Relaxed structures: Fm-3m Al(100) on P4/mmm BaNb7O9(001)

9 cells of Al(100) on 4 of BaNb7O9(001), with [01-1] along [100]; the film is strained by −0.7% and −0.7% in the plane and +0.9% along its normal. The learned potential PET-MAD placed the film on the substrate, for up to three pairs of terminations. DFT then relaxed up to 6 Å on each side of the interface, with the rest of the substrate held and the rest of the film rigid, and the same atoms of each slab alone.

The interface (Al54Ba4Nb28O36), relaxed in r2SCAN+rVV10:
122
Lattice="8.3824 0 0 0 8.3824 0 0 0 38.4" pbc="T T F"
O 2.09 2.096 7.687
O 6.281 2.096 7.687
O 2.09 6.287 7.687
O 6.281 6.287 7.687
Ba 0.002 0.002 7.793
Ba 4.193 0.002 7.793
Ba 0.002 4.193 7.793
Ba 4.193 4.193 7.793
O 2.094 0 9.623
O 6.285 0 9.623
O 0 2.099 9.623
O 4.191 2.099 9.623
O 2.094 4.191 9.623
O 6.285 4.191 9.623
O 0 6.29 9.623
O 4.191 6.29 9.623
Nb 2.096 2.097 9.734
Nb 6.287 2.097 9.734
Nb 2.096 6.288 9.734
Nb 6.287 6.288 9.734
Nb -0.001 2.093 11.729
Nb 4.191 2.093 11.729
Nb 2.098 4.189 11.729
Nb 6.289 4.189 11.729
Nb -0.001 6.285 11.729
Nb 4.191 6.285 11.729
Nb 2.098 8.381 11.729
Nb 6.289 8.381 11.729
O 0.001 4.19 11.815
O 4.192 4.19 11.815
O 0.001 8.381 11.815
O 4.192 8.381 11.815
O 0.001 2.08 13.822
O 2.11 4.19 13.822
O 6.273 4.19 13.822
O 0.001 6.3 13.822
Nb 2.108 2.084 13.861
O 4.192 2.085 13.889
Nb 6.276 2.083 13.861
Nb 2.108 6.297 13.862
O 4.192 6.295 13.89
Nb 6.277 6.297 13.861
O 2.105 8.381 13.89
O 6.278 8.381 13.889
O 0.001 4.19 15.822
O 0.001 -0.001 15.907
Nb 0.001 2.098 15.93
Nb 2.094 4.189 15.931
O 4.192 4.19 15.908
Nb 6.291 4.19 15.931
Nb 0 6.283 15.93
O 4.192 -0.001 16.011
Nb 4.192 2.098 16.056
Nb 4.192 6.283 16.056
Nb 2.094 8.381 16.056
Nb 6.291 8.381 16.056
O 0.002 2.15 17.945
O 2.04 4.19 17.945
O 6.343 4.191 17.945
O 0.001 6.229 17.945
Nb 2.03 2.162 17.986
Nb 6.356 2.162 17.985
Nb 2.029 6.219 17.985
Nb 6.355 6.219 17.986
O 6.435 -0.001 18.157
O 4.192 2.242 18.158
O 4.192 6.138 18.158
O 1.95 8.382 18.158
Al 1.47 -0.001 20.045
Al 6.918 0.001 20.045
Al 4.194 2.723 20.045
Al 4.193 5.658 20.045
Al 4.195 0 20.73
Al 1.468 2.726 20.668
Al 6.92 2.727 20.667
Al 1.468 5.657 20.667
Al 6.919 5.657 20.668
Al 0.003 1.351 22.473
Al 2.796 1.399 22.544
Al 5.593 1.399 22.544
Al 0.003 4.192 22.499
Al 2.846 4.192 22.472
Al 5.544 4.192 22.473
Al 0.003 7.034 22.473
Al 2.796 6.985 22.543
Al 5.593 6.985 22.545
Al 1.402 0.001 24.439
Al 6.988 0.001 24.439
Al 1.402 2.794 24.441
Al 4.195 2.794 24.439
Al 6.988 2.794 24.441
Al 1.402 5.591 24.44
Al 4.195 5.591 24.439
Al 6.988 5.591 24.441
Al 4.195 0.001 24.473
Al 0.004 1.399 26.442
Al 2.798 1.399 26.442
Al 5.592 1.399 26.442
Al 0.004 4.193 26.442
Al 2.798 4.193 26.442
Al 5.592 4.193 26.442
Al 0.004 6.987 26.442
Al 2.798 6.987 26.442
Al 5.592 6.987 26.442
Al 1.399 0 28.467
Al 4.193 0 28.467
Al 6.987 0 28.467
Al 1.399 2.794 28.467
Al 4.193 2.794 28.467
Al 6.987 2.794 28.467
Al 1.399 5.588 28.467
Al 4.193 5.588 28.467
Al 6.987 5.588 28.467
Al 0.002 1.396 30.507
Al 2.796 1.396 30.507
Al 5.59 1.396 30.507
Al 0.002 4.19 30.507
Al 2.796 4.19 30.507
Al 5.59 4.19 30.507
Al 0.002 6.984 30.507
Al 2.796 6.984 30.507
Al 5.59 6.984 30.507

The strained slab of Fm-3m Al(100) alone (Al54), relaxed in r2SCAN+rVV10:
54
Lattice="8.3824 0 0 0 8.3824 0 0 0 24" pbc="T T F"
Al 1.417 0.011 7.12
Al 4.211 0.011 7.12
Al 7.005 0.011 7.12
Al 1.417 2.806 7.12
Al 4.211 2.806 7.12
Al 7.005 2.806 7.12
Al 1.417 5.6 7.12
Al 4.211 5.6 7.12
Al 7.005 5.6 7.12
Al 0.02 1.409 9.078
Al 2.814 1.409 9.078
Al 5.609 1.409 9.078
Al 0.02 4.203 9.078
Al 2.814 4.203 9.078
Al 5.609 4.203 9.078
Al 0.02 6.997 9.078
Al 2.814 6.997 9.078
Al 5.609 6.997 9.078
Al 1.417 0.012 10.99
Al 4.211 0.012 10.99
Al 7.006 0.012 10.99
Al 1.417 2.806 10.99
Al 4.211 2.806 10.99
Al 7.006 2.806 10.99
Al 1.417 5.6 10.99
Al 4.211 5.6 10.99
Al 7.006 5.6 10.99
Al 0.02 1.409 13.015
Al 2.814 1.409 13.015
Al 5.609 1.409 13.015
Al 0.02 4.204 13.015
Al 2.814 4.204 13.015
Al 5.609 4.204 13.015
Al 0.02 6.998 13.015
Al 2.814 6.998 13.015
Al 5.609 6.998 13.015
Al 1.415 0.011 15.04
Al 4.209 0.011 15.04
Al 7.003 0.011 15.04
Al 1.415 2.805 15.04
Al 4.209 2.805 15.04
Al 7.003 2.805 15.04
Al 1.415 5.599 15.04
Al 4.209 5.599 15.04
Al 7.003 5.599 15.04
Al 0.018 1.406 17.079
Al 2.813 1.406 17.079
Al 5.607 1.406 17.079
Al 0.018 4.201 17.079
Al 2.813 4.201 17.079
Al 5.607 4.201 17.079
Al 0.018 6.995 17.079
Al 2.813 6.995 17.079
Al 5.607 6.995 17.079

The interface (Al54Ba4Nb28O36), relaxed in r2SCAN+rVV10:
122
Lattice="8.3824 0 0 0 8.3824 0 0 0 38.4" pbc="T T F"
O 2.085 0.005 7.223
O 6.276 0.005 7.223
O 4.185 2.095 7.226
O 8.377 2.095 7.226
O 2.085 4.196 7.223
O 6.276 4.196 7.223
O 4.185 6.286 7.226
O 8.377 6.286 7.226
Nb 2.094 2.106 7.354
Nb 6.286 2.106 7.354
Nb 2.094 6.297 7.354
Nb 6.286 6.297 7.354
Nb 4.185 2.099 9.255
Nb 8.377 2.099 9.255
Nb 2.093 4.183 9.255
Nb 6.284 4.183 9.255
Nb 4.185 6.29 9.255
Nb 8.377 6.29 9.255
Nb 2.093 8.374 9.255
Nb 6.284 8.374 9.255
O 4.188 0.003 9.421
O 8.379 0.003 9.421
O 4.188 4.194 9.421
O 8.379 4.194 9.421
O 2.086 0.005 11.444
O 6.277 0.005 11.444
O 4.187 2.096 11.444
O 8.378 2.096 11.444
O 2.086 4.196 11.444
O 6.277 4.196 11.444
O 4.187 6.287 11.444
O 8.378 6.287 11.444
Nb 2.093 2.099 11.477
Nb 6.284 2.099 11.477
Nb 2.093 6.29 11.477
Nb 6.284 6.29 11.477
O 4.187 0.001 13.524
O 8.379 0.001 13.524
O 4.187 4.192 13.524
O 8.378 4.192 13.524
Nb 2.092 0.004 13.569
Nb 6.284 0.002 13.567
Nb 4.182 2.096 13.567
Nb 8.376 2.096 13.566
Nb 2.092 4.195 13.569
Nb 6.283 4.197 13.567
Nb 4.183 6.287 13.569
Nb 8.374 6.287 13.569
Nb 2.092 2.097 15.619
Nb 6.282 2.097 15.624
Nb 2.092 6.287 15.615
Nb 6.283 6.288 15.618
O 2.088 0 15.667
O 6.279 0 15.665
O 4.187 2.099 15.667
O 8.379 2.099 15.664
O 2.088 4.193 15.666
O 6.28 4.192 15.666
O 4.187 6.291 15.665
O 8.379 6.291 15.668
O 2.094 2.091 17.597
O 6.297 2.088 17.591
O 2.107 6.279 17.606
O 6.285 6.28 17.598
Ba 0.002 0.001 17.708
Ba 4.171 4.21 17.715
Ba 8.38 4.203 17.711
Ba 4.176 8.372 17.709
Al 2.355 6.081 20.94
Al 2.347 0.48 21.102
Al 2.349 3.307 21.066
Al 5.155 3.283 21.133
Al 5.128 6.085 21.058
Al 7.955 6.087 21.104
Al 5.163 0.496 21.161
Al 7.935 0.502 21.198
Al 7.94 3.272 21.169
Al 3.741 4.695 23.043
Al 3.741 7.465 23.049
Al 0.97 1.894 23.067
Al 3.743 1.894 23.059
Al 6.54 1.894 23.078
Al 0.971 4.695 23.051
Al 6.541 4.694 23.06
Al 0.971 7.465 23.057
Al 6.54 7.465 23.066
Al 2.357 0.489 24.978
Al 5.141 0.489 24.974
Al 7.947 0.488 24.973
Al 2.357 3.293 24.976
Al 5.141 3.294 24.974
Al 7.947 3.295 24.973
Al 2.356 6.08 24.974
Al 5.143 6.08 24.976
Al 7.946 6.079 24.978
Al 0.957 1.89 26.996
Al 3.752 1.89 26.996
Al 6.546 1.89 26.996
Al 0.957 4.684 26.996
Al 3.752 4.684 26.996
Al 6.546 4.684 26.996
Al 0.957 7.479 26.996
Al 3.752 7.479 26.996
Al 6.546 7.479 26.996
Al 2.352 0.492 29.021
Al 5.146 0.492 29.021
Al 7.94 0.492 29.021
Al 2.352 3.286 29.021
Al 5.146 3.286 29.021
Al 7.94 3.286 29.021
Al 2.352 6.08 29.021
Al 5.146 6.08 29.021
Al 7.94 6.08 29.021
Al 0.956 1.887 31.061
Al 3.75 1.887 31.061
Al 6.544 1.887 31.061
Al 0.956 4.682 31.061
Al 3.75 4.682 31.061
Al 6.544 4.682 31.061
Al 0.956 7.476 31.061
Al 3.75 7.476 31.061
Al 6.544 7.476 31.061
